Relaxed structures: Pnma BaI2(001) on P6322 BaAl2O4(0001)

1 cell of BaI2(001) on 2 of BaAl2O4(0001), with [010] along [11-20]; the film is strained by +0.9% and −1.9% in the plane and +0.6% along its normal. The learned potential PET-MAD placed the film on the substrate, for up to three pairs of terminations. DFT then relaxed up to 6 Å on each side of the interface, with the rest of the substrate held and the rest of the film rigid, and the same atoms of each slab alone.

The interface (20 Al, 18 Ba, 16 I and 40 O atoms), relaxed in r2SCAN+rVV10:
94
Lattice="5.1834 0 0 0 8.9779 0 0 0 56" pbc="T T F"
O 2.599 1.495 6.958
O 0.008 5.984 6.958
Ba 5.179 -0.001 7.217
Ba 2.587 4.488 7.217
Al 2.592 1.497 8.687
Al 0 5.986 8.687
O 3.359 0.008 9.273
O 0.914 1.577 9.264
O 3.496 2.909 9.269
O 0.767 4.497 9.273
O 3.506 6.066 9.264
O 0.904 7.398 9.269
Al 5.182 2.993 9.747
Al 2.591 7.482 9.747
Ba 5.183 0.001 11.487
O 0 2.989 11.488
Ba 2.591 4.49 11.487
O 2.592 7.478 11.488
Al 0 2.993 13.228
Al 2.592 7.482 13.228
O 1.823 0 13.706
O 4.272 1.579 13.706
O 1.68 2.91 13.706
O 4.415 4.489 13.706
O 1.68 6.068 13.706
O 4.272 7.399 13.706
Al 2.592 1.496 14.183
Al 0 5.985 14.183
Ba 0 0 15.922
O 2.592 1.496 15.922
Ba 2.592 4.489 15.922
O 0 5.985 15.922
Al 2.592 1.496 17.662
Al 0 5.985 17.662
O 3.361 0 18.139
O 0.911 1.579 18.139
O 3.503 2.91 18.139
O 0.769 4.489 18.139
O 3.503 6.068 18.139
O 0.911 7.399 18.139
Al 0 2.993 18.616
Al 2.592 7.482 18.616
Ba 0 0 20.356
O 0 2.993 20.356
Ba 2.592 4.489 20.356
O 2.592 7.482 20.356
Al 0 2.993 22.095
Al 2.592 7.482 22.095
O 1.823 0 22.572
O 4.272 1.579 22.572
O 1.68 2.91 22.572
O 4.415 4.489 22.572
O 1.68 6.068 22.572
O 4.272 7.399 22.572
Al 2.603 1.508 23.03
Al 5.173 5.976 23.094
O 2.831 1.71 24.731
Ba 2.555 4.475 24.727
Ba 5.086 0.015 24.786
O 5.094 5.829 24.866
Al 2.51 1.608 26.423
O 0.785 1.853 26.451
Al 5.077 6.006 26.639
O 3.187 0.069 26.798
O 0.852 7.41 26.932
O 3.333 2.997 27.132
O 3.398 6.157 27.153
Al 5.051 2.958 27.357
O 0.541 4.558 27.413
Al 2.485 7.619 27.387
Ba 2.585 4.534 29.265
I 0.083 2.061 29.804
I 2.572 7.986 30.07
I 5.18 5.371 31.717
Ba 5.175 8.713 32.466
I 2.605 2.261 32.957
I 2.601 6.76 34.619
Ba 0.013 4.285 35.112
I 0.009 0.747 35.662
I 2.605 3.285 37.177
Ba 2.601 8.722 37.722
I 0.011 6.249 38.218
I 0.014 1.757 39.999
Ba 2.602 4.23 40.497
I 2.607 7.771 41.039
I 0.011 5.233 42.555
Ba 0.015 8.772 43.104
I 2.604 2.268 43.595
I 2.597 6.766 45.328
Ba 0.001 4.332 46.037
I 5.18 0.87 46.346
I 2.596 3.325 48.235
Ba 2.59 8.714 48.193
I 0.001 6.634 49.036

The strained slab of Pnma BaI2(001) alone (8 Ba and 16 I atoms), relaxed in r2SCAN+rVV10:
24
Lattice="5.1834 0 0 0 8.9779 0 0 0 33.6" pbc="T T F"
I 0.011 2.143 6.869
Ba 2.596 4.224 7.728
I 2.593 7.82 7.679
I 0.004 5.377 9.563
Ba 0.003 8.835 9.87
I 2.595 2.288 10.587
I 2.605 6.767 12.314
Ba 0.017 4.293 12.808
I 0.012 0.754 13.357
I 2.608 3.293 14.872
Ba 2.604 8.729 15.418
I 0.015 6.256 15.913
I 0.018 1.764 17.694
Ba 2.606 4.238 18.192
I 2.611 7.778 18.735
I 0.014 5.24 20.25
Ba 0.018 8.78 20.799
I 2.608 2.275 21.29
I 2.6 6.774 23.023
Ba 0.004 4.34 23.732
I 0.001 0.877 24.041
I 2.6 3.333 25.93
Ba 2.593 8.721 25.888
I 0.004 6.641 26.731

The interface (20 Al, 18 Ba, 16 I and 40 O atoms), relaxed in r2SCAN+rVV10:
94
Lattice="5.1834 0 0 0 8.9779 0 0 0 56" pbc="T T F"
Al 2.585 1.495 7.03
Al 5.177 5.984 7.03
O 3.333 0.004 7.248
O 0.919 1.592 7.24
O 0.742 4.493 7.248
O 3.511 6.081 7.24
O 3.5 2.888 7.26
O 0.908 7.376 7.26
Al 5.178 2.991 7.681
Al 2.587 7.48 7.681
Ba 5.179 -0.001 9.414
O 0.004 2.99 9.43
Ba 2.587 4.488 9.414
O 2.596 7.479 9.43
Al 0 2.993 11.169
Al 2.592 7.482 11.169
O 1.823 0 11.646
O 4.272 1.579 11.646
O 1.68 2.91 11.646
O 4.415 4.489 11.646
O 1.68 6.068 11.646
O 4.272 7.399 11.646
Al 2.592 1.496 12.124
Al 0 5.985 12.124
Ba 0 0 13.863
O 2.592 1.496 13.863
Ba 2.592 4.489 13.863
O 0 5.985 13.863
Al 2.592 1.496 15.602
Al 0 5.985 15.602
O 3.361 0 16.08
O 0.911 1.579 16.08
O 3.503 2.91 16.08
O 0.769 4.489 16.08
O 3.503 6.068 16.08
O 0.911 7.399 16.08
Al 0 2.993 16.557
Al 2.592 7.482 16.557
Ba 0 0 18.296
O 0 2.993 18.296
Ba 2.592 4.489 18.296
O 2.592 7.482 18.296
Al 0 2.993 20.036
Al 2.592 7.482 20.036
O 1.823 0 20.513
O 4.272 1.579 20.513
O 1.68 2.91 20.513
O 4.415 4.489 20.513
O 1.68 6.068 20.513
O 4.272 7.399 20.513
Al 2.592 1.496 20.99
Al 0 5.985 20.99
Ba 0.011 0.058 22.721
Ba 2.62 4.478 22.703
O 0.022 5.849 22.701
O 2.548 1.554 22.768
Al 0.054 5.971 24.413
Al 2.639 1.546 24.541
O 0.958 7.448 24.71
O 3.417 0.011 24.914
O 3.56 6.098 24.868
O 3.606 2.926 25.03
O 0.84 4.533 25.023
O 1.005 1.637 25.189
Al 2.602 7.492 25.349
Al 0.065 3.063 25.653
Ba 2.629 4.749 27.024
Ba 0.087 8.704 26.967
O 2.408 7.31 27.053
O 0.025 3.325 27.402
I 2.627 0.92 29.293
Ba 0.028 3.098 29.817
I 5.18 6.646 29.905
I 2.613 4.211 31.771
Ba 2.6 7.64 32.187
I 0.017 1.075 32.838
I 0.022 5.586 34.54
Ba 2.617 3.112 35.033
I 2.613 8.551 35.583
I 0.025 2.112 37.097
Ba 0.021 7.548 37.643
I 2.615 5.075 38.138
I 2.618 0.583 39.92
Ba 0.023 3.057 40.417
I 0.027 6.597 40.96
I 2.615 4.059 42.476
Ba 2.619 7.598 43.024
I 0.025 1.094 43.515
I 0.017 5.593 45.248
Ba 2.605 3.158 45.958
I 2.601 8.674 46.266
Ba 0.01 7.54 48.113
I 0.017 2.152 48.155
I 2.604 5.46 48.957
